Relaxed structures from a DFT study of a regular Si-Si bond near the interface of nitrided SiO2 on Si(001)

They can include metastable forms and reference structures, such as a clean host or a free molecule. Learned potentials proposed many of the starting structures, and made any amorphous part.

A reaction's end (H7N9O80Si169), relaxed in r2SCAN:
265
Lattice="12.1738 0 0 0 12.1738 0 0.1774 0.0424 29.7856" pbc="T T T"
O 0.749 5.765 0.13
O 4.862 9.844 0.164
O 7.217 2.589 0.302
Si 10.697 11.717 0.333
Si 1.614 0.285 0.368
Si 8.766 3.045 0.555
O 1.292 3.405 0.638
Si 4.036 5.379 0.55
Si 10.77 7.876 0.595
Si 6.36 10.362 0.608
Si 5.784 1.911 0.665
Si 8.49 6.991 0.728
Si 3.416 9.275 0.72
Si 0.077 6.336 1.557
Si 9.794 1.256 1.733
Si 1.413 2.206 1.747
Si 10.945 9.872 1.808
Si 4.856 3.661 1.902
Si 8.614 4.96 1.885
Si 3.759 7.287 1.872
Si 7.349 8.641 1.902
Si 6.106 0.033 2.001
Si 2.42 10.933 1.965
Si 11.645 1.84 3.1
Si 10.561 5.438 3.09
Si 1.841 6.753 3.122
Si 8.029 0.615 3.217
Si 6.74 4.321 3.197
Si 5.558 7.916 3.241
Si 9.166 9.283 3.244
Si 0.597 10.3 3.245
Si 3.081 2.968 3.25
Si 4.242 11.64 3.299
Si 9.858 7.326 4.445
Si 0.037 0.025 4.53
Si 7.381 2.474 4.533
Si 11.057 3.647 4.522
Si 2.431 4.882 4.485
Si 6.15 6.104 4.6
Si 1.254 8.504 4.585
Si 4.9 9.759 4.569
Si 3.703 1.244 4.688
Si 8.581 11.026 4.659
Si 5.576 1.861 5.949
Si 9.209 3.08 5.891
Si 0.663 4.277 5.912
Si 4.271 5.487 5.881
Si 8.028 6.722 5.868
Si 11.604 7.917 5.918
Si 3.089 9.133 5.927
Si 6.725 10.379 5.94
Si 1.838 0.62 5.954
Si 10.431 11.613 5.96
Si 6.143 0.024 7.306
Si 9.806 1.268 7.287
Si 1.263 2.469 7.293
Si 4.918 3.691 7.277
Si 8.604 4.909 7.263
Si 0.048 6.101 7.278
Si 3.694 7.301 7.277
Si 7.376 8.534 7.255
Si 11.023 9.752 7.285
Si 2.474 10.957 7.286
Si 7.986 0.629 8.638
Si 3.095 3.071 8.646
Si 6.754 4.315 8.621
Si 10.41 5.516 8.65
Si 1.871 6.708 8.648
Si 5.54 7.914 8.618
Si 9.186 9.15 8.635
Si 4.302 11.582 8.639
Si 11.62 1.87 8.657
Si 0.671 10.338 8.658
Si 0.063 0.015 9.98
Si 3.686 1.233 9.99
Si 7.37 2.471 9.962
Si 11.031 3.705 10.007
Si 2.508 4.903 10.025
Si 6.154 6.124 10.022
Si 9.79 7.337 10.021
Si 1.262 8.515 10.035
Si 4.905 9.738 9.983
Si 8.583 10.97 9.996
Si 5.532 1.856 11.296
Si 9.194 3.096 11.323
Si 6.737 10.344 11.326
Si 10.426 11.572 11.335
Si 1.872 0.609 11.365
Si 0.684 4.29 11.382
Si 4.328 5.544 11.403
Si 7.976 6.721 11.4
Si 11.601 7.936 11.408
Si 3.088 9.134 11.386
Si 9.841 1.262 12.622
Si 6.093 12.183 12.626
Si 1.312 2.448 12.717
Si 4.986 3.678 12.678
Si 8.592 4.874 12.748
Si 7.344 8.555 12.745
Si 2.424 10.944 12.748
Si 12.217 6.096 12.756
Si 3.716 7.368 12.818
Si 11.001 9.784 12.765
Si 7.965 0.659 13.854
Si 11.648 1.822 14.044
Si 3.191 3.058 14.02
Si 4.28 11.557 14.024
Si 6.772 4.249 14.109
Si 10.423 5.412 14.133
Si 1.832 6.752 14.133
Si 9.162 9.188 14.099
Si 5.569 7.981 14.195
Si 0.612 10.374 14.203
Si 2.531 4.867 15.349
Si 8.534 11.134 15.313
Si 3.767 1.218 15.369
Si 7.421 2.363 15.357
Si 9.79 7.29 15.372
Si 12.184 0.071 15.546
Si 11.05 3.563 15.509
Si 6.164 6.046 15.494
Si 4.961 9.887 15.547
Si 1.183 8.534 15.595
Si 5.761 1.287 16.616
Si 1.882 0.93 16.736
Si 9.363 2.415 16.693
Si 0.907 3.885 16.692
Si 4.171 5.829 16.726
Si 7.931 6.973 16.716
Si 6.618 11.228 16.692
Si 10.108 12.193 16.708
Si 3.188 8.899 16.803
Si 11.38 8.068 16.883
O 3.712 7.368 17.035
O 7.25 8.489 17.012
H 10.791 9.435 16.956
O 1.518 2.457 17.234
H 5.58 1.847 17.982
O 0.731 4.887 17.971
O 2.322 12.164 18.015
O 8.938 3.249 18.088
O 4.219 5.171 18.226
N 9.953 11.335 18.253
N 3.006 9.497 18.447
O 0.41 10.477 18.392
N 7.175 10.8 18.359
Si 7.036 9.096 18.517
Si 1.952 10.804 18.819
O 11.397 1.813 18.909
Si 8.4 6.677 19.011
O 5.563 8.717 19.029
Si 8.462 11.664 19.099
Si 11.183 7.458 19.236
Si 11.183 10.551 19.202
O 8.187 1.091 19.296
H 11.703 2.598 19.383
O 8.127 8.27 19.414
H 11.516 1.085 19.537
Si 8.37 2.696 19.502
Si 0.845 5.231 19.542
O 7.141 5.822 19.536
Si 4.067 8.742 19.609
Si 3.806 5.597 19.741
N 9.942 6.199 19.67
O 0.417 6.788 19.744
O 6.893 3.27 19.916
O 3.696 7.199 19.954
O 2.337 4.981 20.096
N 10.954 9.005 20.055
O 11.874 4.332 20.28
O 1.959 11.042 20.418
O 11.329 11.668 20.411
Si 6.541 4.724 20.55
O 8.74 11.14 20.618
Si 10.347 4.804 20.702
O 4.943 4.931 20.687
N 9.379 3.311 20.797
O 4.046 9.631 20.972
Si 10.058 11.655 21.438
Si 2.914 10.582 21.64
Si 10.727 8.998 21.794
O 7.338 5.003 21.939
O 9.829 0.901 22.072
O 10.498 5.343 22.243
Si 9.299 2.402 22.303
O 9.424 8.165 22.255
O 3.467 11.948 22.3
O 10.46 10.479 22.44
O 12.038 8.468 22.585
O 2.163 9.709 22.761
O 7.839 2.232 23.026
O 5.84 0.503 23.083
O 10.375 3.006 23.332
Si 7.043 5.642 23.392
Si 10.99 4.483 23.532
O 5.446 5.517 23.475
Si 4.301 0.319 23.558
O 0.424 4.425 23.602
O 7.422 7.209 23.558
Si 0.946 9.104 23.614
Si 8.736 8.153 23.735
Si 6.982 1.224 23.984
O 2.894 5.236 24.004
O 3.85 1.774 24.152
O 8.389 9.641 24.307
O 7.793 4.769 24.534
O 7.922 0.068 24.562
Si 4.367 5.426 24.642
O 1.427 7.908 24.588
O 0.365 10.271 24.558
Si 1.57 4.634 24.713
H 9.654 7.517 24.673
O 4.147 11.395 24.74
O 10.375 5.03 24.918
O 10.288 11.445 25.084
O 6.183 1.954 25.233
Si 8.733 10.989 25.154
Si 4.625 2.455 25.437
O 1.876 3.288 25.546
O 4.657 4.078 25.495
O 4.509 6.787 25.504
Si 8.974 4.632 25.642
Si 11.662 10.914 25.738
O 1.087 5.647 25.852
O 5.354 9.386 25.888
Si 0.891 7.221 25.953
Si 4.351 10.649 26.143
O 9.052 3.133 26.248
O 11.494 7.439 26.219
Si 5.258 7.86 26.463
O 0.355 12.05 26.485
O 2.97 9.999 26.711
O 8.361 10.759 26.707
O 6.736 7.354 26.795
N 3.77 2.038 26.896
O 8.711 5.645 26.851
O 11.258 9.877 26.903
Si 2.287 2.928 27.075
O 1.692 7.771 27.229
O 4.85 11.741 27.248
O 9.21 8.193 27.25
Si 10.808 8.399 27.318
O 10.795 1.482 27.472
Si 8.143 7.004 27.485
Si 9.392 2.26 27.581
O 1.15 2.019 27.734
Si 2.86 8.735 27.732
Si 12.242 0.839 27.76
N 8.229 1.044 27.849
H 7.263 1.342 27.786
O 4.291 7.956 27.764
Si 4.208 0.841 28.047
O 2.338 4.243 28.046
Si 8.44 11.545 28.122
O 9.536 3.308 28.829
O 11.343 8.084 28.796
O 9.861 11.324 28.895
O 2.945 0.408 28.968
O 5.346 1.476 29.007
O 7.292 10.849 29.024
O 7.932 6.789 29.058
H 5.121 5.619 29.174
O 2.554 9.185 29.239
N 0.211 0.102 29.342
Si 2.094 4.696 29.603

A reaction's end (H7N9O80Si169), relaxed in r2SCAN:
265
Lattice="12.1738 0 0 0 12.1738 0 0.1774 0.0424 29.7856" pbc="T T T"
O 0.753 5.766 0.129
O 4.865 9.845 0.162
O 7.223 2.589 0.303
Si 10.701 11.717 0.334
Si 1.618 0.283 0.369
Si 4.041 5.378 0.549
Si 8.772 3.046 0.556
O 1.297 3.406 0.639
Si 10.775 7.88 0.6
Si 6.364 10.363 0.602
Si 5.789 1.91 0.662
Si 8.496 6.99 0.731
Si 3.42 9.274 0.719
Si 0.083 6.337 1.557
Si 9.799 1.256 1.732
Si 1.42 2.205 1.745
Si 10.948 9.873 1.813
Si 4.863 3.66 1.899
Si 8.622 4.959 1.888
Si 3.766 7.286 1.871
Si 7.355 8.642 1.899
Si 6.111 0.032 1.998
Si 2.425 10.93 1.966
Si 11.652 1.835 3.098
Si 10.572 5.433 3.09
Si 1.849 6.749 3.121
Si 8.035 0.609 3.213
Si 3.089 2.964 3.247
Si 6.747 4.316 3.196
Si 5.566 7.912 3.239
Si 9.171 9.278 3.246
Si 0.603 10.296 3.246
Si 4.249 11.633 3.296
Si 9.868 7.32 4.445
Si 0.045 0.02 4.529
Si 7.389 2.467 4.529
Si 11.068 3.641 4.521
Si 2.441 4.877 4.484
Si 6.159 6.099 4.597
Si 1.261 8.499 4.585
Si 4.907 9.752 4.567
Si 3.71 1.238 4.682
Si 8.586 11.022 4.659
Si 1.848 0.615 5.949
Si 5.584 1.847 5.941
Si 9.219 3.068 5.885
Si 0.676 4.266 5.912
Si 4.283 5.48 5.879
Si 8.039 6.712 5.866
Si 11.614 7.907 5.92
Si 3.096 9.127 5.926
Si 6.731 10.371 5.939
Si 10.439 11.604 5.957
Si 6.15 0.015 7.306
Si 9.816 1.258 7.284
Si 1.275 2.459 7.295
Si 4.926 3.674 7.267
Si 8.614 4.895 7.257
Si 0.062 6.088 7.278
Si 3.705 7.294 7.274
Si 7.388 8.524 7.251
Si 11.031 9.745 7.284
Si 2.485 10.954 7.281
Si 7.996 0.615 8.634
Si 3.111 3.055 8.647
Si 6.762 4.289 8.607
Si 10.422 5.497 8.644
Si 1.889 6.689 8.648
Si 5.552 7.907 8.613
Si 9.195 9.139 8.634
Si 0.684 10.336 8.649
Si 4.31 11.576 8.641
Si 11.629 1.858 8.655
Si 3.7 1.224 10.001
Si 7.382 2.453 9.959
Si 11.04 3.689 10.008
Si 2.526 4.881 10.03
Si 6.151 6.095 9.994
Si 9.799 7.318 10.009
Si 1.284 8.511 10.014
Si 4.926 9.735 9.981
Si 8.592 10.959 9.998
Si 0.073 12.179 9.98
Si 5.554 1.838 11.307
Si 9.202 3.075 11.325
Si 6.75 10.346 11.34
Si 10.436 11.562 11.337
Si 1.877 0.603 11.37
Si 0.696 4.268 11.381
Si 4.351 5.516 11.409
Si 7.969 6.679 11.36
Si 11.624 7.931 11.373
Si 3.111 9.116 11.372
Si 9.85 1.247 12.635
Si 1.309 2.432 12.741
Si 5.024 3.654 12.697
Si 8.584 4.855 12.735
Si 12.247 6.105 12.718
Si 7.326 8.498 12.694
Si 11.011 9.759 12.743
Si 2.451 10.927 12.725
Si 6.127 12.189 12.667
Si 3.729 7.347 12.808
Si 8.007 0.662 13.921
Si 3.212 3.039 14.016
Si 9.149 9.091 14.019
Si 4.286 11.552 14.028
Si 11.628 1.819 14.08
Si 10.435 5.446 14.055
Si 1.851 6.729 14.124
Si 6.814 4.205 14.155
Si 5.576 7.954 14.187
Si 0.643 10.338 14.162
Si 8.464 10.969 15.23
Si 2.582 4.853 15.343
Si 3.782 1.214 15.384
Si 9.789 7.26 15.364
Si 7.54 2.367 15.483
Si 11.083 3.672 15.451
Si 6.179 6.031 15.5
Si 4.952 9.865 15.533
Si 12.221 12.19 15.51
Si 1.194 8.508 15.579
H 9.472 0.971 16.517
Si 5.794 1.278 16.621
Si 10.159 11.755 16.586
Si 1.876 0.926 16.742
Si 0.929 3.902 16.654
Si 4.194 5.826 16.739
Si 7.929 6.969 16.725
Si 6.598 11.202 16.674
Si 3.185 8.889 16.796
Si 9.516 2.759 16.935
Si 11.389 8.048 16.862
H 10.818 9.426 16.874
O 3.718 7.362 17.036
O 7.272 8.497 17.01
O 1.44 2.439 17.233
O 10.696 2.049 17.937
O 0.744 4.91 17.929
H 5.569 1.764 18.009
O 2.295 12.173 18.032
O 8.673 3.568 18.145
O 4.223 5.173 18.243
N 9.936 11.235 18.23
N 7.168 10.815 18.341
N 3.003 9.506 18.433
O 0.401 10.451 18.391
Si 7.039 9.105 18.515
H 11.088 2.612 18.617
Si 1.937 10.799 18.821
Si 8.37 6.665 19.02
O 5.557 8.727 19.009
Si 8.459 11.711 19.049
O 8.198 1.165 19.147
Si 11.16 7.462 19.238
Si 11.185 10.552 19.222
O 8.104 8.263 19.424
Si 8.263 2.768 19.508
Si 0.82 5.219 19.51
O 7.118 5.801 19.555
Si 4.063 8.753 19.597
Si 3.778 5.612 19.747
N 9.92 6.206 19.661
O 0.391 6.776 19.729
O 3.669 7.217 19.941
O 6.794 3.248 20.032
O 2.31 4.985 20.082
N 10.945 9.004 20.064
O 11.833 4.303 20.197
O 1.945 11.021 20.422
O 11.308 11.701 20.376
Si 6.494 4.745 20.6
O 8.71 11.249 20.587
Si 10.335 4.798 20.671
O 4.902 4.978 20.73
N 9.347 3.313 20.775
O 4.051 9.64 20.961
Si 10.054 11.698 21.406
Si 2.91 10.573 21.64
Si 10.706 9.015 21.797
O 7.324 5.036 21.967
O 9.834 0.923 22.088
O 10.52 5.343 22.206
Si 9.279 2.414 22.293
O 9.41 8.173 22.266
O 3.457 11.94 22.303
O 10.421 10.503 22.406
O 12.016 8.496 22.597
O 2.17 9.687 22.759
O 7.816 2.242 23.009
O 5.833 0.491 23.09
O 10.34 3.033 23.327
Si 7.031 5.665 23.424
Si 10.982 4.497 23.513
O 5.434 5.545 23.497
Si 4.293 0.309 23.561
O 0.415 4.417 23.602
O 7.418 7.228 23.596
Si 0.941 9.111 23.617
Si 8.733 8.174 23.75
Si 6.975 1.23 23.977
O 2.88 5.243 24.014
O 3.843 1.765 24.154
O 8.383 9.665 24.307
O 7.933 0.094 24.561
O 7.775 4.78 24.56
O 1.405 7.911 24.594
O 0.38 10.294 24.554
Si 1.556 4.632 24.716
Si 4.351 5.432 24.657
H 9.659 7.55 24.687
O 4.137 11.385 24.742
O 10.362 5.064 24.89
Si 8.739 11.011 25.15
O 10.296 11.458 25.079
O 6.178 1.959 25.229
Si 4.619 2.454 25.435
O 4.644 4.075 25.494
O 4.491 6.782 25.535
O 1.869 3.288 25.55
Si 8.98 4.65 25.641
Si 11.669 10.926 25.734
O 1.064 5.644 25.854
O 5.35 9.381 25.896
Si 0.879 7.219 25.961
Si 4.346 10.643 26.146
O 9.073 3.151 26.249
O 11.484 7.438 26.238
Si 5.254 7.858 26.48
O 0.362 12.059 26.489
O 2.966 9.994 26.718
O 8.367 10.776 26.703
O 6.734 7.349 26.806
N 3.767 2.038 26.896
O 8.733 5.664 26.854
O 11.262 9.884 26.894
Si 2.287 2.93 27.077
O 1.695 7.761 27.232
O 4.848 11.74 27.247
O 9.204 8.212 27.269
Si 10.804 8.413 27.326
O 10.801 1.488 27.477
Si 8.147 7.012 27.492
Si 9.401 2.272 27.581
O 1.154 2.023 27.747
Si 2.856 8.73 27.739
Si 12.246 0.843 27.766
N 8.236 1.056 27.847
H 7.27 1.353 27.782
O 4.292 7.96 27.783
Si 4.209 0.84 28.046
O 2.341 4.248 28.044
Si 8.444 11.556 28.12
O 9.542 3.316 28.832
O 11.347 8.108 28.803
O 9.864 11.329 28.896
O 2.949 0.405 28.97
O 5.35 1.476 29.003
O 7.295 10.857 29.019
O 7.935 6.784 29.064
H 5.126 5.617 29.173
O 2.548 9.182 29.246
N 0.215 0.101 29.345
Si 2.098 4.698 29.603

A reaction's end (H7N9O80Si169), relaxed in r2SCAN:
265
Lattice="12.1738 0 0 0 12.1738 0 0.1774 0.0424 29.7856" pbc="T T T"
O 0.747 5.765 0.13
O 4.862 9.844 0.164
O 7.217 2.589 0.302
Si 10.697 11.717 0.333
Si 1.613 0.285 0.368
Si 8.766 3.045 0.555
O 1.291 3.405 0.639
Si 4.035 5.379 0.551
Si 10.769 7.876 0.595
Si 6.36 10.361 0.608
Si 5.784 1.91 0.665
Si 8.489 6.991 0.728
Si 3.416 9.275 0.72
Si 0.077 6.337 1.558
Si 9.794 1.256 1.733
Si 1.413 2.205 1.747
Si 10.945 9.872 1.808
Si 4.856 3.661 1.902
Si 8.614 4.96 1.884
Si 3.759 7.288 1.873
Si 7.35 8.641 1.902
Si 6.106 0.033 2.001
Si 2.421 10.933 1.966
Si 11.645 1.839 3.1
Si 10.562 5.437 3.089
Si 1.841 6.753 3.122
Si 8.029 0.614 3.217
Si 6.74 4.321 3.197
Si 5.559 7.916 3.241
Si 9.167 9.282 3.244
Si 0.597 10.3 3.245
Si 3.081 2.967 3.25
Si 4.243 11.639 3.299
Si 9.859 7.325 4.445
Si 0.038 0.024 4.53
Si 7.381 2.473 4.533
Si 11.057 3.647 4.522
Si 2.432 4.881 4.485
Si 6.15 6.103 4.599
Si 1.255 8.504 4.585
Si 4.901 9.758 4.569
Si 3.703 1.244 4.688
Si 8.581 11.025 4.659
Si 5.577 1.86 5.949
Si 9.21 3.079 5.891
Si 0.664 4.276 5.912
Si 4.272 5.486 5.881
Si 8.028 6.721 5.868
Si 11.604 7.916 5.918
Si 3.09 9.133 5.927
Si 6.726 10.378 5.94
Si 1.839 0.619 5.954
Si 10.432 11.612 5.96
Si 6.144 0.023 7.306
Si 9.807 1.268 7.287
Si 1.264 2.468 7.293
Si 4.919 3.69 7.277
Si 8.604 4.908 7.263
Si 0.048 6.1 7.278
Si 3.695 7.3 7.277
Si 7.378 8.532 7.255
Si 11.024 9.752 7.285
Si 2.475 10.956 7.286
Si 7.987 0.628 8.638
Si 3.096 3.07 8.646
Si 6.755 4.314 8.622
Si 10.411 5.515 8.65
Si 1.872 6.707 8.648
Si 5.541 7.913 8.618
Si 9.187 9.149 8.635
Si 4.303 11.581 8.639
Si 11.621 1.869 8.657
Si 0.672 10.338 8.658
Si 0.064 0.014 9.98
Si 3.687 1.232 9.99
Si 7.371 2.469 9.962
Si 11.032 3.704 10.008
Si 2.508 4.902 10.025
Si 6.155 6.123 10.022
Si 9.791 7.336 10.021
Si 1.263 8.514 10.035
Si 4.906 9.737 9.983
Si 8.584 10.969 9.996
Si 5.533 1.855 11.296
Si 9.194 3.095 11.324
Si 6.738 10.344 11.326
Si 10.427 11.571 11.335
Si 1.873 0.608 11.365
Si 0.684 4.289 11.382
Si 4.329 5.543 11.403
Si 7.977 6.72 11.4
Si 11.602 7.935 11.408
Si 3.089 9.133 11.386
Si 9.842 1.261 12.622
Si 6.094 12.182 12.626
Si 1.313 2.447 12.717
Si 4.986 3.677 12.678
Si 8.592 4.873 12.748
Si 7.345 8.554 12.745
Si 2.425 10.943 12.748
Si 12.218 6.096 12.756
Si 3.716 7.367 12.818
Si 11.002 9.783 12.765
Si 7.965 0.659 13.854
Si 11.648 1.822 14.044
Si 3.191 3.057 14.02
Si 4.281 11.556 14.024
Si 6.772 4.249 14.11
Si 10.423 5.411 14.134
Si 1.832 6.752 14.133
Si 9.162 9.188 14.1
Si 5.57 7.98 14.195
Si 0.612 10.374 14.203
Si 2.531 4.867 15.349
Si 8.535 11.134 15.313
Si 3.767 1.217 15.369
Si 7.421 2.362 15.357
Si 9.791 7.289 15.372
Si 12.184 0.071 15.546
Si 11.05 3.563 15.509
Si 6.164 6.046 15.494
Si 4.962 9.887 15.547
Si 1.183 8.534 15.595
Si 5.761 1.287 16.616
Si 1.882 0.93 16.736
Si 9.364 2.415 16.693
Si 0.907 3.885 16.692
Si 4.171 5.829 16.726
Si 7.931 6.974 16.716
Si 6.618 11.228 16.692
Si 10.109 12.194 16.708
Si 3.188 8.9 16.803
Si 11.38 8.068 16.883
O 3.713 7.368 17.035
O 7.25 8.489 17.013
H 10.791 9.434 16.956
O 1.518 2.457 17.235
H 5.58 1.847 17.982
O 0.73 4.887 17.971
O 2.322 12.165 18.015
O 8.937 3.249 18.088
O 4.219 5.171 18.225
N 9.953 11.335 18.253
N 3.006 9.497 18.447
O 0.409 10.477 18.391
N 7.175 10.801 18.359
Si 7.036 9.096 18.517
Si 1.951 10.804 18.819
O 11.396 1.814 18.91
Si 8.4 6.677 19.011
O 5.563 8.717 19.03
Si 8.462 11.665 19.099
Si 11.183 7.459 19.236
Si 11.183 10.552 19.202
O 8.187 1.091 19.296
H 11.702 2.596 19.387
O 8.127 8.27 19.413
H 11.513 1.083 19.535
Si 8.369 2.697 19.502
Si 0.844 5.231 19.542
O 7.14 5.823 19.535
Si 4.066 8.742 19.61
Si 3.805 5.596 19.741
N 9.942 6.199 19.67
O 0.417 6.788 19.744
O 6.892 3.271 19.916
O 3.695 7.199 19.954
O 2.337 4.98 20.095
N 10.954 9.005 20.055
O 11.873 4.332 20.28
O 1.958 11.042 20.418
O 11.329 11.668 20.411
Si 6.541 4.725 20.55
O 8.74 11.141 20.619
Si 10.347 4.804 20.702
O 4.943 4.931 20.686
N 9.379 3.312 20.797
O 4.045 9.631 20.972
Si 10.058 11.655 21.438
Si 2.913 10.583 21.64
Si 10.726 8.999 21.794
O 7.338 5.004 21.939
O 9.83 0.901 22.072
O 10.497 5.343 22.244
Si 9.298 2.403 22.303
O 9.424 8.165 22.255
O 3.466 11.949 22.3
O 10.46 10.479 22.44
O 12.038 8.468 22.585
O 2.162 9.71 22.762
O 7.839 2.232 23.026
O 5.839 0.503 23.082
O 10.374 3.007 23.333
Si 7.042 5.642 23.392
Si 10.989 4.483 23.533
O 5.446 5.518 23.475
Si 4.3 0.32 23.558
O 0.423 4.424 23.603
O 7.422 7.209 23.558
Si 0.945 9.104 23.614
Si 8.737 8.153 23.735
Si 6.982 1.224 23.984
O 2.893 5.236 24.003
O 3.849 1.774 24.152
O 8.39 9.641 24.307
O 7.793 4.769 24.534
O 7.921 0.068 24.561
Si 4.366 5.427 24.642
O 1.426 7.908 24.587
O 0.364 10.272 24.557
Si 1.569 4.634 24.713
H 9.654 7.516 24.673
O 4.147 11.396 24.74
O 10.375 5.031 24.918
O 10.287 11.447 25.084
O 6.182 1.954 25.233
Si 8.732 10.99 25.153
Si 4.625 2.456 25.436
O 1.876 3.289 25.547
O 4.656 4.078 25.495
O 4.508 6.787 25.504
Si 8.974 4.632 25.642
Si 11.662 10.915 25.738
O 1.086 5.648 25.852
O 5.354 9.387 25.887
Si 0.891 7.222 25.953
Si 4.351 10.649 26.143
O 9.051 3.133 26.248
O 11.494 7.439 26.219
Si 5.257 7.861 26.463
O 0.356 12.05 26.485
O 2.97 9.999 26.711
O 8.36 10.759 26.707
O 6.735 7.354 26.795
N 3.769 2.039 26.896
O 8.71 5.646 26.851
O 11.257 9.878 26.902
Si 2.287 2.929 27.075
O 1.692 7.772 27.229
O 9.209 8.193 27.25
O 4.849 11.742 27.249
Si 10.807 8.4 27.318
O 10.795 1.482 27.472
Si 8.142 7.005 27.485
Si 9.392 2.26 27.581
O 1.15 2.019 27.734
Si 2.859 8.735 27.732
Si 12.242 0.839 27.76
N 8.229 1.044 27.848
H 7.263 1.343 27.785
O 4.29 7.956 27.764
Si 4.207 0.842 28.047
O 2.337 4.243 28.047
Si 8.439 11.545 28.122
O 9.536 3.308 28.829
O 11.342 8.085 28.796
O 9.86 11.324 28.895
O 2.944 0.409 28.968
O 5.345 1.476 29.007
O 7.291 10.85 29.024
O 7.931 6.789 29.058
H 5.119 5.62 29.174
O 2.553 9.185 29.24
N 0.21 0.102 29.342
Si 2.093 4.697 29.604
